Relaxed structures from a DFT study of the bcc Mo(110) / 29 O atoms per nm² / hcp Ru(0001) junction

They can include metastable forms and reference structures, such as a clean host or a free molecule. Learned potentials proposed many of the starting structures, and made any amorphous part.

The stack (Mo83O28Ru76), relaxed in r2SCAN under constraints:
187
Lattice="8.1495 0 0 1.4341 11.8579 0 0 0 39" pbc="T T F"
Mo 1.506 0.423 6.5
Mo 4.519 1.27 6.5
Mo 7.532 2.117 6.5
Mo 2.396 2.964 6.5
Mo 5.409 3.811 6.5
Mo 8.422 4.658 6.5
Mo 3.285 5.505 6.5
Mo 6.298 6.352 6.5
Mo 1.162 7.199 6.5
Mo 4.175 8.046 6.5
Mo 7.188 8.893 6.5
Mo 2.051 9.74 6.5
Mo 5.064 10.587 6.5
Mo 8.077 11.434 6.5
Mo 0 0 8.745
Mo 3.013 0.847 8.745
Mo 6.026 1.694 8.745
Mo 0.889 2.541 8.745
Mo 3.902 3.388 8.745
Mo 6.915 4.235 8.745
Mo 1.779 5.082 8.745
Mo 4.792 5.929 8.745
Mo 7.805 6.776 8.745
Mo 2.668 7.623 8.745
Mo 5.681 8.47 8.745
Mo 8.694 9.317 8.745
Mo 3.558 10.164 8.745
Mo 6.571 11.011 8.745
Mo 1.503 0.447 10.989
Mo 4.535 1.264 11.002
Mo 7.537 2.113 11.015
Mo 2.422 2.932 10.99
Mo 5.422 3.798 10.983
Mo 8.449 4.644 11.015
Mo 3.31 5.505 11
Mo 6.293 6.342 11.001
Mo 1.172 7.191 10.991
Mo 4.158 8.053 10.987
Mo 7.177 8.886 10.985
Mo 2.044 9.733 10.979
Mo 5.061 10.622 10.972
Mo 8.077 11.447 10.968
Mo 1.811 4.997 13.147
Mo 5.644 8.528 13.149
Mo 3.905 3.382 13.243
Mo 6.928 4.174 13.24
Mo 4.899 5.839 13.234
Mo 8.706 9.325 13.201
Mo 3.553 10.232 13.183
Mo 3.039 0.831 13.309
Mo 6.039 1.665 13.276
Mo 7.815 6.77 13.275
Mo 2.598 7.609 13.338
Mo 6.596 10.981 13.26
Mo 1.437 11.838 13.255
Mo 0.894 2.526 13.368
O 6.089 7.089 14.439
O 1.36 6.403 14.524
O 3.965 8.762 14.536
Mo 5.261 3.896 15.385
Mo 7.373 8.505 15.362
Mo 2.055 9.381 15.429
Mo 1.498 0.177 15.46
Mo 4.492 1.218 15.46
Mo 7.509 2.217 15.521
Mo 8.425 4.986 15.534
Mo 5.285 10.243 15.549
Mo 8.111 11.296 15.476
Mo 2.455 3.09 15.594
O 4.769 5.597 16.45
O 2.764 1.431 16.533
O 7.565 6.59 16.459
O 2.679 7.745 16.522
O 3.495 10.466 16.506
O 7.993 0.619 16.571
O 6.999 3.926 16.565
O 8.596 9.596 16.566
O 6.359 11.469 16.61
O 2.085 4.78 16.659
O 5.778 8.585 16.718
Mo 3.341 6.452 17.523
Mo 5.883 6.875 17.535
Mo 0.574 3.527 17.573
O 1.831 2.78 19.031
O 7.372 2.763 19.022
O 8.638 5.089 19.028
O 5.933 5.243 19.049
O 4.514 7.494 18.965
O 7.213 7.503 19.047
O 4.584 2.769 19.117
O 3.217 5.176 19.094
O 1.893 7.436 19.098
O 0.45 0.34 19.228
O 5.946 0.322 19.184
O 3.199 0.367 19.181
O 3.179 9.835 19.205
O 5.996 9.862 19.198
Mo 5.937 1.955 20.346
Mo 8.612 6.7 20.345
Mo 0.499 1.954 20.429
Mo 3.217 1.971 20.367
Mo 1.852 4.347 20.414
Mo 4.594 4.344 20.39
Mo 7.28 4.349 20.381
Mo 1.831 9.062 20.415
Mo 4.599 9.092 20.4
Ru 7.328 9.066 20.449
Mo 3.266 11.427 20.439
Mo 5.98 11.421 20.411
Mo 8.702 11.397 20.447
Mo 3.209 6.717 20.506
Mo 5.927 6.723 20.49
Ru 4.572 2.756 22.539
Ru 8.642 5.125 22.544
Ru 0.466 0.385 22.579
Ru 3.196 0.396 22.569
Ru 5.916 0.387 22.563
Ru 1.852 2.761 22.573
Ru 7.278 2.755 22.557
Ru 3.216 5.111 22.574
Ru 5.936 5.119 22.572
Ru 1.853 7.495 22.582
Ru 4.585 7.508 22.603
Ru 7.312 7.501 22.578
Ru 3.236 9.848 22.567
Ru 5.967 9.859 22.574
Ru 8.665 9.855 22.578
Ru 8.654 6.696 24.747
Ru 3.264 11.445 24.741
Ru 5.98 11.44 24.73
Ru 0.485 1.965 24.755
Ru 3.206 1.967 24.751
Ru 5.922 1.964 24.754
Ru 1.854 4.332 24.761
Ru 4.576 4.328 24.754
Ru 7.292 4.331 24.759
Ru 3.227 6.697 24.77
Ru 5.95 6.702 24.762
Ru 1.882 9.08 24.753
Ru 4.608 9.083 24.753
Ru 7.32 9.072 24.792
Ru 8.696 11.437 24.753
Ru 3.19 0.38 26.85
Ru 0.473 0.381 26.854
Ru 5.904 0.385 26.856
Ru 1.847 2.751 26.861
Ru 4.562 2.75 26.858
Ru 7.278 2.751 26.859
Ru 3.219 5.123 26.865
Ru 5.934 5.125 26.862
Ru 8.65 5.127 26.862
Ru 1.874 7.496 26.865
Ru 4.587 7.496 26.864
Ru 7.307 7.494 26.866
Ru 3.248 9.869 26.856
Ru 5.963 9.871 26.866
Ru 8.683 9.869 26.861
Ru 0.486 1.96 28.973
Ru 3.203 1.96 28.973
Ru 5.919 1.96 28.973
Ru 1.86 4.332 28.973
Ru 4.576 4.332 28.973
Ru 7.293 4.332 28.973
Ru 3.233 6.703 28.973
Ru 5.95 6.703 28.973
Ru 8.666 6.703 28.973
Ru 1.89 9.075 28.973
Ru 4.606 9.075 28.973
Ru 7.323 9.075 28.973
Ru 3.263 11.446 28.973
Ru 5.98 11.446 28.973
Ru 8.696 11.446 28.973
Ru 0.474 0.382 31.095
Ru 3.19 0.382 31.095
Ru 5.907 0.382 31.095
Ru 1.847 2.754 31.095
Ru 4.564 2.754 31.095
Ru 7.28 2.754 31.095
Ru 3.221 5.125 31.095
Ru 5.937 5.125 31.095
Ru 8.654 5.125 31.095
Ru 1.877 7.497 31.095
Ru 4.594 7.497 31.095
Ru 7.311 7.497 31.095
Ru 3.251 9.868 31.095
Ru 5.967 9.868 31.095
Ru 8.684 9.868 31.095

The stack (Mo84O28Ru76), relaxed in r2SCAN under constraints:
188
Lattice="8.1495 0 0 1.4341 11.8579 0 0 0 39" pbc="T T F"
Mo 1.506 0.423 6.5
Mo 4.519 1.27 6.5
Mo 7.532 2.117 6.5
Mo 2.396 2.964 6.5
Mo 5.409 3.811 6.5
Mo 8.422 4.658 6.5
Mo 3.285 5.505 6.5
Mo 6.298 6.352 6.5
Mo 1.162 7.199 6.5
Mo 4.175 8.046 6.5
Mo 7.188 8.893 6.5
Mo 2.051 9.74 6.5
Mo 5.064 10.587 6.5
Mo 8.077 11.434 6.5
Mo 0 0 8.745
Mo 3.013 0.847 8.745
Mo 6.026 1.694 8.745
Mo 0.889 2.541 8.745
Mo 3.902 3.388 8.745
Mo 6.915 4.235 8.745
Mo 1.779 5.082 8.745
Mo 4.792 5.929 8.745
Mo 7.805 6.776 8.745
Mo 2.668 7.623 8.745
Mo 5.681 8.47 8.745
Mo 8.694 9.317 8.745
Mo 3.558 10.164 8.745
Mo 6.571 11.011 8.745
Mo 1.499 0.449 10.989
Mo 4.518 1.266 10.987
Mo 7.541 2.102 11.007
Mo 2.404 2.954 11.018
Mo 5.424 3.79 11
Mo 8.443 4.631 10.986
Mo 3.301 5.48 11.008
Mo 6.3 6.33 11.001
Mo 1.16 7.189 10.98
Mo 4.162 8.045 10.992
Mo 7.177 8.881 10.989
Mo 2.024 9.75 10.959
Mo 5.054 10.6 10.96
Mo 8.074 11.436 10.982
Mo 3.015 0.805 13.249
Mo 6.952 4.142 13.245
Mo 1.856 5.122 13.231
Mo 7.769 6.673 13.236
Mo 2.673 7.679 13.203
Mo 5.673 8.502 13.18
Mo 8.67 9.254 13.225
Mo 3.553 10.251 13.166
Mo 6.588 10.989 13.245
Mo 6.066 1.635 13.28
Mo 0.953 2.507 13.337
Mo 3.947 3.317 13.295
Mo 4.86 5.81 13.281
Mo 1.448 11.807 13.286
O 3.183 6.179 14.374
O 6.126 7.026 14.48
O 3.976 8.825 14.543
Mo 5.453 3.814 15.43
Mo 8.421 4.75 15.394
Mo 7.401 8.377 15.425
Mo 2.005 9.302 15.377
Mo 1.449 0.156 15.544
Mo 4.478 1.202 15.482
Mo 7.467 2.111 15.487
Mo 2.427 3.057 15.499
Mo 5.245 10.273 15.489
Mo 8.068 11.159 15.558
O 2.073 4.806 16.379
O 2.724 1.425 16.522
O 7.788 6.376 16.51
O 2.708 7.708 16.591
O 5.697 8.591 16.628
O 8.588 9.494 16.619
O 3.525 10.254 16.651
O 6.302 11.479 16.749
O 7.885 0.539 16.777
O 4.974 5.286 16.827
O 6.537 3.066 17.085
Mo 6.874 5.087 17.509
Mo 3.262 6.06 17.571
Mo 6.035 1.092 17.662
Mo 4.137 8.375 17.684
O 8.414 4.411 19.023
O 3.156 4.467 19.041
O 4.571 1.899 19.073
O 1.805 6.724 19.106
O 7.148 6.667 19.106
O 4.499 6.79 19.074
O 7.149 1.922 19.203
O 1.723 1.965 19.179
O 5.858 4.394 19.185
O 3.089 9.055 19.222
O 5.758 9.082 19.213
O 4.514 11.438 19.241
O 7.306 11.473 19.169
O 1.772 11.399 19.29
Mo 1.737 3.585 20.344
Mo 3.107 1.189 20.416
Mo 4.458 3.55 20.391
Mo 8.524 5.941 20.41
Mo 0.402 1.174 20.479
Mo 7.192 3.558 20.475
Mo 3.112 5.936 20.519
Mo 5.841 5.95 20.51
Mo 1.71 8.28 20.509
Ru 7.206 8.29 20.463
Mo 5.873 10.643 20.472
Mo 8.592 10.609 20.516
Mo 3.158 10.671 20.513
Mo 5.813 1.164 20.576
Mo 4.493 8.305 20.617
Ru 1.744 1.998 22.59
Ru 4.44 1.997 22.632
Ru 7.178 1.986 22.649
Ru 3.101 4.332 22.594
Ru 5.814 4.339 22.615
Ru 8.549 4.354 22.595
Ru 1.75 6.718 22.639
Ru 7.199 6.728 22.627
Ru 8.548 9.071 22.641
Ru 1.79 11.464 22.641
Ru 4.523 11.479 22.622
Ru 4.478 6.707 22.671
Ru 3.114 9.085 22.669
Ru 5.87 9.091 22.656
Ru 7.237 11.446 22.673
Ru 0.378 1.187 24.817
Ru 3.088 1.189 24.813
Ru 5.804 1.189 24.829
Ru 1.743 3.558 24.81
Ru 4.459 3.558 24.82
Ru 7.18 3.561 24.82
Ru 3.111 5.916 24.828
Ru 5.844 5.923 24.822
Ru 8.542 5.922 24.803
Ru 1.766 8.298 24.828
Ru 4.492 8.302 24.827
Ru 3.153 10.676 24.82
Ru 5.859 10.665 24.81
Ru 8.587 10.659 24.829
Ru 7.204 8.288 24.863
Ru 1.731 1.98 26.92
Ru 4.445 1.978 26.925
Ru 7.165 1.978 26.924
Ru 3.102 4.346 26.925
Ru 5.819 4.347 26.927
Ru 8.537 4.35 26.923
Ru 1.76 6.717 26.932
Ru 4.471 6.716 26.928
Ru 7.191 6.715 26.935
Ru 3.132 9.093 26.93
Ru 5.849 9.093 26.934
Ru 8.567 9.091 26.93
Ru 1.79 11.467 26.924
Ru 4.508 11.465 26.925
Ru 7.223 11.467 26.927
Ru 0.369 1.184 29.04
Ru 3.085 1.184 29.04
Ru 5.802 1.184 29.04
Ru 1.742 3.556 29.04
Ru 4.459 3.556 29.04
Ru 7.175 3.556 29.04
Ru 3.116 5.927 29.04
Ru 5.832 5.927 29.04
Ru 8.549 5.927 29.04
Ru 1.773 8.299 29.04
Ru 4.489 8.299 29.04
Ru 7.206 8.299 29.04
Ru 3.146 10.671 29.04
Ru 5.863 10.671 29.04
Ru 8.579 10.671 29.04
Ru 1.73 1.978 31.161
Ru 4.446 1.978 31.161
Ru 7.163 1.978 31.161
Ru 3.103 4.349 31.161
Ru 5.82 4.349 31.161
Ru 8.536 4.349 31.161
Ru 1.76 6.721 31.161
Ru 4.477 6.721 31.161
Ru 7.193 6.721 31.161
Ru 3.134 9.092 31.161
Ru 5.85 9.092 31.161
Ru 8.567 9.092 31.161
Ru 1.79 11.464 31.161
Ru 4.507 11.464 31.161
Ru 7.223 11.464 31.161

The stack (Mo83O28Ru76), relaxed in r2SCAN under constraints:
187
Lattice="8.1495 0 0 1.4341 11.8579 0 0 0 39" pbc="T T F"
Mo 1.506 0.423 6.5
Mo 4.519 1.27 6.5
Mo 7.532 2.117 6.5
Mo 2.396 2.964 6.5
Mo 5.409 3.811 6.5
Mo 8.422 4.658 6.5
Mo 3.285 5.505 6.5
Mo 6.298 6.352 6.5
Mo 1.162 7.199 6.5
Mo 4.175 8.046 6.5
Mo 7.188 8.893 6.5
Mo 2.051 9.74 6.5
Mo 5.064 10.587 6.5
Mo 8.077 11.434 6.5
Mo 0 0 8.745
Mo 3.013 0.847 8.745
Mo 6.026 1.694 8.745
Mo 0.889 2.541 8.745
Mo 3.902 3.388 8.745
Mo 6.915 4.235 8.745
Mo 1.779 5.082 8.745
Mo 4.792 5.929 8.745
Mo 7.805 6.776 8.745
Mo 2.668 7.623 8.745
Mo 5.681 8.47 8.745
Mo 8.694 9.317 8.745
Mo 3.558 10.164 8.745
Mo 6.571 11.011 8.745
Mo 1.491 0.457 10.995
Mo 4.523 1.258 11.016
Mo 7.544 2.098 10.99
Mo 2.41 2.954 11.008
Mo 5.429 3.784 10.972
Mo 8.443 4.643 10.994
Mo 3.31 5.481 10.992
Mo 6.3 6.334 10.988
Mo 1.161 7.183 10.991
Mo 4.162 8.034 10.989
Mo 7.172 8.887 11.003
Mo 2.028 9.768 10.957
Mo 5.044 10.618 10.974
Mo 8.073 11.436 10.992
Mo 2.611 7.682 13.15
Mo 3.566 10.243 13.148
Mo 3.915 3.326 13.249
Mo 6.939 4.166 13.21
Mo 4.832 5.755 13.238
Mo 5.707 8.533 13.154
Mo 8.715 9.264 13.227
Mo 6.045 1.654 13.294
Mo 0.877 2.572 13.289
Mo 1.823 5.103 13.262
Mo 7.774 6.677 13.305
Mo 6.618 10.975 13.266
Mo 1.458 11.823 13.297
Mo 3.022 0.831 13.371
O 3.179 6.261 14.472
O 6.01 7.047 14.523
O 3.934 8.828 14.602
Mo 7.573 2.201 15.423
Mo 1.531 0.301 15.535
Mo 4.504 1.228 15.512
Mo 2.265 3.279 15.547
Mo 5.376 3.743 15.499
Mo 7.401 8.396 15.465
Mo 1.953 9.436 15.456
Mo 5.275 10.354 15.508
Mo 8.105 11.227 15.453
Mo 8.372 5.045 15.557
Mo 4.346 7.189 15.882
O 3.443 10.561 16.432
O 1.159 1.918 16.51
O 7.135 3.882 16.486
O 3.971 2.829 16.553
O 2.013 5.072 16.612
O 7.463 6.542 16.642
O 8.509 9.598 16.619
O 6.425 11.521 16.6
O 4.743 5.399 16.698
O 2.686 7.863 16.668
O 5.627 8.523 16.725
Mo 3.089 6.273 17.745
Mo 5.87 6.69 17.806
O 5.907 5.12 19.218
O 1.85 7.268 19.233
O 4.509 7.358 19.23
O 7.237 2.612 19.334
O 3.203 4.99 19.283
O 8.624 4.991 19.333
O 7.202 7.395 19.276
O 0.386 0.187 19.371
O 3.147 0.227 19.358
O 5.893 0.173 19.378
O 1.806 2.62 19.354
O 4.541 2.612 19.352
O 3.143 9.684 19.368
O 5.95 9.713 19.371
Mo 0.445 1.814 20.579
Mo 3.169 1.812 20.595
Mo 5.882 1.796 20.586
Mo 1.81 4.187 20.599
Mo 4.558 4.189 20.575
Mo 7.253 4.199 20.552
Mo 8.585 6.568 20.574
Mo 1.795 8.918 20.588
Ru 7.283 8.94 20.649
Mo 4.557 8.954 20.593
Mo 3.212 11.284 20.602
Mo 5.923 11.27 20.598
Mo 8.656 11.254 20.619
Mo 3.169 6.563 20.682
Mo 5.901 6.582 20.698
Ru 8.599 4.984 22.743
Ru 0.418 0.239 22.765
Ru 3.14 0.238 22.775
Ru 5.867 0.231 22.775
Ru 1.798 2.615 22.764
Ru 4.522 2.624 22.762
Ru 7.236 2.617 22.75
Ru 3.181 4.975 22.775
Ru 5.892 4.976 22.772
Ru 1.819 7.361 22.779
Ru 4.539 7.363 22.794
Ru 7.268 7.368 22.78
Ru 3.188 9.711 22.755
Ru 5.923 9.72 22.77
Ru 8.628 9.715 22.767
Ru 0.433 1.819 24.941
Ru 3.154 1.823 24.939
Ru 5.871 1.82 24.941
Ru 1.808 4.192 24.948
Ru 7.245 4.193 24.949
Ru 8.608 6.558 24.937
Ru 4.559 8.941 24.947
Ru 3.21 11.304 24.932
Ru 5.928 11.296 24.924
Ru 8.649 11.295 24.943
Ru 4.529 4.193 24.954
Ru 3.178 6.556 24.966
Ru 5.903 6.562 24.959
Ru 1.834 8.939 24.95
Ru 7.272 8.934 24.989
Ru 0.422 0.242 27.048
Ru 3.139 0.24 27.044
Ru 1.795 2.611 27.048
Ru 7.228 2.611 27.047
Ru 3.198 9.73 27.05
Ru 5.853 0.245 27.051
Ru 4.511 2.609 27.051
Ru 3.167 4.982 27.061
Ru 5.886 4.983 27.057
Ru 8.6 4.985 27.054
Ru 1.824 7.356 27.06
Ru 4.537 7.356 27.061
Ru 7.258 7.354 27.062
Ru 5.912 9.73 27.059
Ru 8.632 9.729 27.058
Ru 0.434 1.82 29.168
Ru 3.15 1.82 29.168
Ru 5.867 1.82 29.168
Ru 1.807 4.192 29.168
Ru 4.524 4.192 29.168
Ru 7.24 4.192 29.168
Ru 3.181 6.563 29.168
Ru 5.897 6.563 29.168
Ru 8.614 6.563 29.168
Ru 1.838 8.935 29.168
Ru 4.554 8.935 29.168
Ru 7.271 8.935 29.168
Ru 3.211 11.306 29.168
Ru 5.928 11.306 29.168
Ru 8.644 11.306 29.168
Ru 0.422 0.242 31.289
Ru 3.138 0.242 31.289
Ru 5.855 0.242 31.289
Ru 1.795 2.614 31.289
Ru 4.511 2.614 31.289
Ru 7.228 2.614 31.289
Ru 3.168 4.985 31.289
Ru 5.885 4.985 31.289
Ru 8.601 4.985 31.289
Ru 1.825 7.357 31.289
Ru 4.542 7.357 31.289
Ru 7.258 7.357 31.289
Ru 3.199 9.728 31.289
Ru 5.915 9.728 31.289
Ru 8.632 9.728 31.289

The stack (Mo82O28Ru76), relaxed in r2SCAN under constraints:
186
Lattice="8.1495 0 0 1.4341 11.8579 0 0 0 39" pbc="T T F"
Mo 1.506 0.423 6.5
Mo 4.519 1.27 6.5
Mo 7.532 2.117 6.5
Mo 2.396 2.964 6.5
Mo 5.409 3.811 6.5
Mo 8.422 4.658 6.5
Mo 3.285 5.505 6.5
Mo 6.298 6.352 6.5
Mo 1.162 7.199 6.5
Mo 4.175 8.046 6.5
Mo 7.188 8.893 6.5
Mo 2.051 9.74 6.5
Mo 5.064 10.587 6.5
Mo 8.077 11.434 6.5
Mo 0 0 8.745
Mo 3.013 0.847 8.745
Mo 6.026 1.694 8.745
Mo 0.889 2.541 8.745
Mo 3.902 3.388 8.745
Mo 6.915 4.235 8.745
Mo 1.779 5.082 8.745
Mo 4.792 5.929 8.745
Mo 7.805 6.776 8.745
Mo 2.668 7.623 8.745
Mo 5.681 8.47 8.745
Mo 8.694 9.317 8.745
Mo 3.558 10.164 8.745
Mo 6.571 11.011 8.745
Mo 1.489 0.447 10.991
Mo 4.52 1.27 10.992
Mo 7.535 2.111 11.023
Mo 2.409 2.93 11.001
Mo 5.419 3.789 10.977
Mo 8.445 4.647 11.024
Mo 3.301 5.495 10.996
Mo 6.291 6.335 10.998
Mo 1.163 7.192 10.995
Mo 4.151 8.046 10.975
Mo 7.172 8.883 10.986
Mo 2.036 9.737 10.973
Mo 5.049 10.625 10.963
Mo 8.067 11.457 10.971
Mo 5.627 8.517 13.127
Mo 3.886 3.377 13.238
Mo 6.937 4.181 13.231
Mo 1.803 5.006 13.161
Mo 4.877 5.833 13.227
Mo 8.684 9.325 13.199
Mo 3.543 10.229 13.166
Mo 6.602 10.997 13.229
Mo 3.029 0.822 13.318
Mo 6.04 1.683 13.311
Mo 7.813 6.751 13.328
Mo 2.588 7.591 13.303
Mo 1.448 11.846 13.266
Mo 0.892 2.528 13.417
O 6.048 7.076 14.422
O 1.356 6.443 14.539
O 3.917 8.771 14.538
Mo 5.166 3.868 15.397
Mo 7.337 8.464 15.365
Mo 1.995 9.388 15.377
Mo 5.288 10.257 15.435
Mo 1.498 0.156 15.47
Mo 4.451 1.217 15.464
Mo 8.334 4.975 15.504
Mo 8.083 11.261 15.456
Mo 7.463 2.221 15.571
Mo 2.435 3.169 15.623
O 6.944 3.897 16.429
O 7.944 0.654 16.541
O 2.693 1.495 16.514
O 2.037 4.874 16.462
O 4.615 5.525 16.497
O 7.403 6.555 16.493
O 8.543 9.572 16.554
O 3.589 10.368 16.622
O 6.341 11.461 16.578
O 2.696 7.895 16.689
O 5.661 8.519 16.685
Mo 3.175 6.266 17.645
Mo 5.737 6.68 17.68
Mo 4.095 8.681 17.924
O 2.96 4.894 19.109
O 5.677 4.976 19.12
O 6.985 7.194 19.143
O 1.557 2.409 19.198
O 4.281 2.427 19.19
O 6.986 2.407 19.196
O 8.38 4.811 19.194
O 1.664 7.107 19.163
O 4.28 7.156 19.209
O 2.86 9.44 19.177
O 5.508 9.452 19.223
O 4.308 11.838 19.244
O 1.571 11.81 19.285
O 7.029 11.809 19.281
Mo 0.198 1.601 20.445
Mo 2.919 1.581 20.436
Mo 5.619 1.597 20.446
Mo 1.582 3.995 20.429
Mo 4.309 4.012 20.417
Mo 7.006 4.007 20.415
Mo 8.366 6.376 20.44
Mo 1.571 8.728 20.491
Ru 6.966 8.735 20.504
Mo 2.96 11.036 20.505
Mo 5.651 10.961 20.461
Mo 8.381 11.037 20.516
Mo 2.934 6.396 20.631
Mo 5.663 6.422 20.621
Ru 0.173 0.031 22.623
Ru 2.89 0.007 22.639
Ru 5.608 0.032 22.637
Ru 1.556 2.408 22.613
Ru 4.273 2.411 22.609
Ru 6.985 2.4 22.606
Ru 2.929 4.739 22.642
Ru 5.646 4.756 22.628
Ru 8.362 4.767 22.588
Ru 2.979 9.466 22.637
Ru 8.375 9.491 22.645
Ru 1.575 7.142 22.684
Ru 4.298 7.17 22.72
Ru 7.028 7.166 22.662
Ru 5.655 9.483 22.679
Ru 2.906 1.613 24.798
Ru 5.624 1.613 24.804
Ru 8.339 1.612 24.803
Ru 1.561 3.977 24.812
Ru 4.284 3.979 24.813
Ru 7.002 3.977 24.812
Ru 2.943 6.335 24.832
Ru 5.657 6.341 24.816
Ru 8.362 6.335 24.807
Ru 1.598 8.742 24.804
Ru 4.315 8.732 24.846
Ru 7.014 8.733 24.846
Ru 2.96 11.081 24.783
Ru 5.686 11.078 24.78
Ru 8.403 11.093 24.794
Ru 0.177 0.031 26.909
Ru 2.894 0.033 26.899
Ru 5.607 0.035 26.913
Ru 1.55 2.397 26.912
Ru 4.266 2.398 26.914
Ru 6.983 2.398 26.911
Ru 2.923 4.769 26.927
Ru 5.642 4.771 26.923
Ru 8.357 4.774 26.922
Ru 1.578 7.148 26.918
Ru 4.295 7.142 26.935
Ru 7.016 7.145 26.92
Ru 2.952 9.522 26.922
Ru 5.67 9.523 26.936
Ru 8.39 9.519 26.919
Ru 2.906 1.61 29.033
Ru 5.623 1.61 29.033
Ru 8.339 1.61 29.033
Ru 1.563 3.982 29.033
Ru 4.28 3.982 29.033
Ru 6.996 3.982 29.033
Ru 2.937 6.353 29.033
Ru 5.653 6.353 29.033
Ru 8.37 6.353 29.033
Ru 1.594 8.725 29.033
Ru 4.31 8.725 29.033
Ru 7.027 8.725 29.033
Ru 2.967 11.096 29.033
Ru 5.684 11.096 29.033
Ru 8.4 11.096 29.033
Ru 0.177 0.032 31.154
Ru 2.894 0.032 31.154
Ru 5.611 0.032 31.154
Ru 1.551 2.403 31.154
Ru 4.267 2.403 31.154
Ru 6.984 2.403 31.154
Ru 2.924 4.775 31.154
Ru 5.641 4.775 31.154
Ru 8.357 4.775 31.154
Ru 1.581 7.147 31.154
Ru 4.298 7.147 31.154
Ru 7.014 7.147 31.154
Ru 2.955 9.518 31.154
Ru 5.671 9.518 31.154
Ru 8.388 9.518 31.154
